Relaxed surfaces of SnCa3Te4 (I4/mmm)

Miller indices refer to the conventional cell with roughly a = 6.3 Å, c = 12.7 Å. A slab's termination, or an adsorbate's site, needn't be the most stable one. Unless it was free, the lattice is the bulk crystal's, which may come from another functional.

A (001) slab (6 Ca, 2 Sn and 8 Te atoms), relaxed in r2SCAN+rVV10 with the first 8 atoms held:
16
Lattice="6.3451 0 0 0 6.3451 0 0 0 24.5796" pbc="T T F"
Te 0 0 10.699
Ca 3.173 0 10.695
Ca 0 3.173 10.695
Te 3.173 3.173 10.692
Ca 0 0 13.881
Te 3.173 0 13.881
Te 0 3.173 13.881
Sn 3.173 3.173 13.881
Te 3.173 0 7.524
Te 0 3.173 7.524
Ca 3.173 3.173 7.592
Sn 0 0 7.692
Ca 3.173 0 16.965
Ca 0 3.173 16.965
Te 0 0 17.114
Te 3.173 3.173 17.144

A (105) slab (30 Ca, 10 Sn and 40 Te atoms), relaxed in r2SCAN+rVV10:
80
Lattice="6.3451 0 0 0 34.1882 0 0 0 26.8434" pbc="T T F"
Te 3.173 34.114 7.445
Sn 0 34.029 7.693
Te 0 7.015 8.029
Te 3.173 24.067 8.013
Ca 3.173 6.963 8.33
Ca 0 23.993 8.333
Te 3.173 14.128 8.594
Te 0 31.257 8.617
Ca 3.173 31.336 8.743
Ca 0 13.95 8.862
Te 0 21.111 9.242
Te 3.173 4.088 9.265
Ca 0 4.236 9.385
Ca 3.173 21.299 9.424
Te 0 11.165 9.905
Te 3.173 28.365 9.857
Sn 3.173 11.485 9.954
Sn 0 28.399 10.089
Ca 3.173 1.098 10.288
Te 0 1.205 10.394
Te 3.173 18.342 10.443
Ca 0 18.394 10.699
Ca 3.173 25.392 10.844
Ca 0 8.188 10.938
Te 3.173 8.193 11.13
Te 0 25.45 11.054
Te 0 15.37 11.543
Ca 3.173 15.403 11.514
Ca 0 32.426 11.567
Te 3.173 32.431 11.665
Sn 3.173 5.281 12.082
Sn 0 22.366 12.229
Te 0 5.295 12.3
Te 3.173 22.497 12.295
Ca 0 12.417 12.798
Te 3.173 12.413 12.801
Te 0 29.488 12.847
Ca 3.173 29.495 12.773
Te 3.173 2.243 13.317
Ca 3.173 19.516 13.386
Ca 0 2.327 13.458
Te 0 19.599 13.526
Te 0 9.43 14.042
Ca 3.173 9.426 14.045
Te 3.173 26.542 13.996
Ca 0 26.535 14.071
Te 3.173 16.548 14.543
Te 0 33.534 14.549
Sn 3.173 33.665 14.614
Sn 0 16.562 14.761
Te 0 23.6 15.179
Ca 0 6.44 15.329
Te 3.173 6.472 15.301
Ca 3.173 23.605 15.276
Te 0 13.65 15.714
Te 3.173 30.581 15.789
Ca 3.173 13.655 15.905
Ca 0 30.639 15.999
Ca 3.173 3.448 16.144
Te 0 3.5 16.4
Te 3.173 20.637 16.449
Ca 0 20.745 16.555
Sn 3.173 27.631 16.754
Sn 0 10.357 16.889
Te 3.173 10.678 16.939
Te 0 27.666 16.986
Ca 0 0.544 17.419
Ca 3.173 17.606 17.458
Te 3.173 0.731 17.602
Te 0 17.755 17.579
Ca 3.173 7.892 17.981
Ca 0 24.695 18.1
Te 0 7.714 18.25
Te 3.173 24.774 18.226
Ca 0 14.88 18.513
Ca 3.173 32.038 18.511
Te 3.173 14.827 18.814
Te 0 31.964 18.83
Sn 3.173 22.002 19.15
Te 0 21.917 19.398
